Relaxed structures: F-43m InP(110) on Pnma SnSe(100)

3 cells of InP(110) on 4 of SnSe(100), with [1-10] along [010]; the film is strained by +4.4% and −1.2% in the plane and −1.6% along its normal. The learned potential PET-MAD placed the film on the substrate, for up to three pairs of terminations. DFT then relaxed up to 6 Å on each side of the interface, with the rest of the substrate held and the rest of the film rigid, and the same atoms of each slab alone.

The strained slab of F-43m InP(110) alone (33 In and 33 P atoms), relaxed in r2SCAN+rVV10:
66
Lattice="4.1122 0 0 0 18.4323 0 0 0 34.56" pbc="T T F"
P 1.043 5.848 6.838
P 1.043 11.991 6.839
P 1.043 18.135 6.838
In 3.099 4.584 7.512
In 3.099 10.728 7.512
In 3.099 16.872 7.512
In 1.043 1.093 8.996
In 1.043 7.237 8.997
In 1.043 13.382 8.996
P 3.099 2.62 9.1
P 3.099 8.764 9.1
P 3.099 14.908 9.101
P 1.04 5.72 11.112
P 1.04 11.864 11.112
P 1.04 18.008 11.112
In 3.096 4.177 11.165
In 3.096 10.321 11.165
In 3.096 16.465 11.165
In 1.035 1.086 13.184
P 3.093 2.619 13.184
In 1.035 7.23 13.184
P 3.093 8.763 13.184
In 1.035 13.374 13.184
P 3.093 14.907 13.184
In 3.091 4.158 15.233
P 1.037 5.691 15.233
In 3.091 10.302 15.233
P 1.037 11.835 15.233
In 3.091 16.446 15.233
P 1.037 17.979 15.233
In 1.035 1.086 17.281
P 3.093 2.619 17.281
In 1.035 7.23 17.281
P 3.093 8.763 17.281
In 1.035 13.374 17.281
P 3.093 14.907 17.281
In 3.091 4.158 19.329
P 1.037 5.691 19.33
In 3.091 10.302 19.329
P 1.037 11.835 19.33
In 3.091 16.446 19.329
P 1.037 17.979 19.33
In 1.035 1.086 21.378
P 3.093 2.619 21.378
In 1.035 7.23 21.378
P 3.093 8.763 21.378
In 1.035 13.374 21.378
P 3.093 14.907 21.378
In 3.098 4.179 23.387
P 1.043 5.72 23.449
In 3.098 10.323 23.387
P 1.043 11.864 23.449
In 3.098 16.467 23.387
P 1.043 18.008 23.449
In 1.05 1.104 25.549
P 3.106 2.622 25.456
In 1.05 7.248 25.549
P 3.106 8.766 25.456
In 1.05 13.392 25.549
P 3.106 14.91 25.456
In 3.102 4.576 27.042
In 3.102 10.72 27.042
In 3.102 16.864 27.042
P 1.048 5.836 27.707
P 1.048 11.98 27.707
P 1.048 18.124 27.707
